Relaxed structures: I4/mmm Ca4P2O(110) on Pnma YCuS2(100)

2 cells of Ca4P2O(110) on 4 of YCuS2(100), with [1-10] along [001]; the film is strained by +4.8% and −1.8% in the plane and −0.3% along its normal. The learned potential PET-MAD placed the film on the substrate, for up to three pairs of terminations. DFT then relaxed up to 6 Å on each side of the interface, with the rest of the substrate held and the rest of the film rigid, and the same atoms of each slab alone.

The interface (48 Ca, 24 Cu, 12 O, 24 P, 48 S and 24 Y atoms), relaxed in r2SCAN+rVV10:
180
Lattice="0 6.2292 0 -15.7203 0 0 0 0 53.76" pbc="T T F"
S -12.77 4.713 7.437
S -8.839 4.713 7.437
S -4.909 4.713 7.437
S -0.979 4.713 7.437
Y -14.735 6.043 8.493
Y -10.805 6.043 8.493
Y -6.875 6.043 8.493
Y -2.945 6.043 8.493
Cu -12.76 3.857 9.542
Cu -8.83 3.857 9.542
Cu -4.9 3.857 9.542
Cu -0.97 3.857 9.542
S -12.773 1.51 9.645
S -8.843 1.51 9.645
S -4.913 1.51 9.645
S -0.983 1.51 9.645
Cu -14.737 2.311 10.769
Cu -10.807 2.311 10.769
Cu -6.877 2.311 10.769
Cu -2.947 2.311 10.769
S -14.735 4.642 10.754
S -10.805 4.642 10.754
S -6.875 4.642 10.754
S -2.945 4.642 10.754
Y -12.772 6.207 11.978
Y -8.842 6.207 11.978
Y -4.912 6.207 11.978
Y -0.982 6.207 11.978
S -14.738 1.491 12.91
S -10.808 1.491 12.91
S -6.878 1.491 12.91
S -2.948 1.491 12.91
S -12.773 4.606 14.141
S -8.843 4.606 14.141
S -4.913 4.606 14.141
S -0.983 4.606 14.141
Y -14.738 3.086 15.082
Y -10.808 3.086 15.082
Y -6.878 3.086 15.082
Y -2.948 3.086 15.082
Cu -12.773 5.463 16.257
Cu -8.843 5.463 16.257
Cu -4.913 5.463 16.257
Cu -0.983 5.463 16.257
S -12.773 1.57 16.361
S -8.843 1.57 16.361
S -4.913 1.57 16.361
S -0.983 1.57 16.361
S -14.738 4.659 17.389
S -10.808 4.659 17.389
S -6.878 4.659 17.389
S -2.948 4.659 17.389
Cu -14.738 0.766 17.493
Cu -10.808 0.766 17.493
Cu -6.878 0.766 17.493
Cu -2.948 0.766 17.493
Y -12.773 3.143 18.668
Y -8.843 3.143 18.668
Y -4.913 3.143 18.668
Y -0.983 3.143 18.668
S -14.738 1.623 19.609
S -10.808 1.623 19.609
S -6.878 1.623 19.609
S -2.948 1.623 19.609
S -12.773 4.738 20.84
S -8.843 4.738 20.84
S -4.913 4.738 20.84
S -0.983 4.738 20.84
Y -14.724 0.036 21.76
Y -10.8 0.048 21.826
Y -6.934 0.004 21.81
Y -2.944 6.227 21.751
Cu -8.505 3.626 22.732
S -4.928 1.536 22.926
Cu -4.977 3.858 22.939
S -0.961 1.588 23.018
S -12.807 1.676 22.97
Cu -0.945 3.938 22.971
Cu -12.776 3.993 23.003
S -8.879 1.453 23.113
Cu -3.008 2.307 24.055
Cu -10.702 2.572 24.053
S -6.924 4.553 24.121
S -2.874 4.639 24.105
Cu -6.863 2.204 24.204
Cu -14.768 2.505 24.152
S -14.711 4.831 24.169
S -10.96 4.867 24.234
Y -4.952 6.154 25.035
Y -0.922 0.182 25.313
Y -12.782 0.407 25.294
S -3.038 1.395 26.146
Y -9.185 6 26.061
S -6.9 1.181 26.248
S -10.82 1.863 26.222
S -14.773 1.804 26.338
Ca -12.671 3.575 27.641
Ca -4.886 1.402 28.169
P -10.169 5.279 28.502
Ca -9.849 2.285 29.244
O -4.895 5.583 29.243
O -12.246 2.274 29.254
P -14.792 5.115 29.268
Ca -15.508 2.124 29.456
Ca -7.284 5.366 29.535
P -2.551 2.213 29.632
Ca -2.119 5.299 29.564
P -7.016 2.278 29.737
Ca -12.446 0.362 30.32
Ca -4.771 3.76 30.716
Ca -4.754 0.633 31.048
Ca -12.689 3.522 30.99
O -12.359 5.346 32.291
P -10.465 2.233 32.445
Ca -15.374 5.396 32.431
P -14.759 2.196 32.46
Ca -7.534 2.281 32.532
O -4.607 2.301 32.464
Ca -2.095 2.288 32.522
P -6.903 5.378 32.533
P -2.596 5.37 32.49
Ca -9.922 5.374 32.618
Ca -12.601 0.713 33.992
Ca -4.742 0.713 33.992
Ca -12.603 3.827 33.992
Ca -4.74 3.828 33.992
P -6.893 2.249 35.572
Ca -15.325 2.284 35.571
O -12.599 2.271 35.572
Ca -9.88 2.256 35.574
P -2.591 2.293 35.569
P -14.753 5.363 35.572
P -10.451 5.407 35.569
Ca -7.465 5.398 35.571
O -4.739 5.385 35.572
Ca -2.02 5.371 35.574
Ca -12.603 0.713 37.152
Ca -4.74 0.713 37.152
Ca -12.601 3.828 37.152
Ca -4.742 3.827 37.152
P -14.753 2.249 38.732
P -10.451 2.293 38.73
Ca -7.465 2.284 38.731
O -4.739 2.271 38.732
Ca -2.02 2.256 38.734
Ca -15.325 5.398 38.731
O -12.599 5.385 38.732
Ca -9.88 5.371 38.734
P -6.893 5.363 38.732
P -2.591 5.407 38.73
Ca -12.601 0.713 40.312
Ca -4.742 0.713 40.312
Ca -12.603 3.827 40.312
Ca -4.74 3.828 40.312
P -6.899 2.229 41.817
P -2.589 2.234 41.824
Ca -15.282 2.277 41.826
Ca -9.922 2.28 41.83
P -14.759 5.343 41.817
P -10.449 5.348 41.824
Ca -7.422 5.391 41.826
Ca -2.062 5.395 41.83
O -12.599 2.28 41.897
O -4.738 5.394 41.897
Ca -12.606 0.558 43.295
Ca -4.746 3.672 43.295
Ca -4.744 0.555 43.74
Ca -12.605 3.669 43.74
P -14.84 2.127 44.846
Ca -7.456 2.191 44.751
Ca -2.02 2.196 44.751
P -6.98 5.242 44.846
Ca -15.317 5.306 44.751
Ca -9.88 5.31 44.751
P -10.376 2.126 44.856
P -2.515 5.24 44.856
O -4.771 2.383 45.112
O -12.631 5.498 45.112
Ca -12.616 1.085 46.3
Ca -4.756 4.199 46.3

The strained slab of I4/mmm Ca4P2O(110) alone (48 Ca, 12 O and 24 P atoms), relaxed in r2SCAN+rVV10:
84
Lattice="0 6.2292 0 -15.7203 0 0 0 0 32" pbc="T T F"
Ca -4.851 0.959 6.857
Ca -12.72 4.074 6.857
O -12.919 2.272 8.036
O -5.043 5.387 8.036
P -7.015 2.037 8.307
P -2.587 1.977 8.278
P -10.447 5.089 8.273
P -14.88 5.154 8.311
Ca -15.317 2.082 8.401
Ca -7.456 5.2 8.401
Ca -9.821 2.099 8.45
Ca -1.969 5.21 8.45
Ca -12.65 0.444 9.398
Ca -4.791 3.558 9.399
Ca -4.796 0.44 9.848
Ca -12.658 3.554 9.848
O -4.828 2.162 11.245
O -12.678 5.277 11.244
P -10.504 2.107 11.308
Ca -7.44 2.157 11.343
Ca -2.08 2.152 11.316
P -6.935 5.233 11.349
P -2.643 5.222 11.311
Ca -15.303 5.273 11.342
Ca -9.946 5.266 11.313
P -14.795 2.119 11.351
Ca -12.64 0.593 12.84
Ca -4.782 0.593 12.84
Ca -12.642 3.707 12.84
Ca -4.78 3.707 12.84
Ca -9.92 2.136 14.422
P -6.932 2.128 14.42
Ca -15.364 2.163 14.419
O -12.638 2.15 14.42
P -2.63 2.172 14.418
P -14.792 5.243 14.42
P -10.49 5.287 14.418
Ca -7.504 5.278 14.419
O -4.778 5.265 14.42
Ca -2.059 5.25 14.422
Ca -12.642 0.593 16
Ca -4.78 0.593 16
Ca -12.64 3.707 16
Ca -4.782 3.707 16
P -14.792 2.128 17.58
Ca -2.059 2.136 17.582
P -10.49 2.172 17.578
Ca -7.504 2.163 17.58
O -4.778 2.15 17.58
P -6.932 5.243 17.58
Ca -15.364 5.278 17.58
O -12.638 5.265 17.58
Ca -9.92 5.25 17.582
P -2.63 5.287 17.578
Ca -12.64 0.593 19.16
Ca -4.782 0.593 19.16
Ca -12.642 3.707 19.16
Ca -4.78 3.707 19.16
P -6.938 2.108 20.666
P -2.628 2.113 20.672
Ca -15.322 2.156 20.674
O -12.638 2.16 20.745
Ca -9.961 2.16 20.678
P -14.798 5.223 20.666
P -10.489 5.228 20.672
Ca -7.462 5.271 20.674
O -4.778 5.274 20.745
Ca -2.101 5.274 20.678
Ca -12.645 0.438 22.143
Ca -4.785 3.552 22.143
Ca -4.784 0.434 22.588
Ca -12.644 3.549 22.588
Ca -7.496 2.071 23.599
Ca -2.059 2.075 23.599
Ca -15.356 5.185 23.599
Ca -9.919 5.19 23.599
P -14.879 2.007 23.694
P -10.415 2.005 23.704
P -7.019 5.122 23.694
P -2.555 5.12 23.704
O -4.81 2.263 23.96
O -12.67 5.378 23.96
Ca -12.655 0.964 25.148
Ca -4.795 4.079 25.148
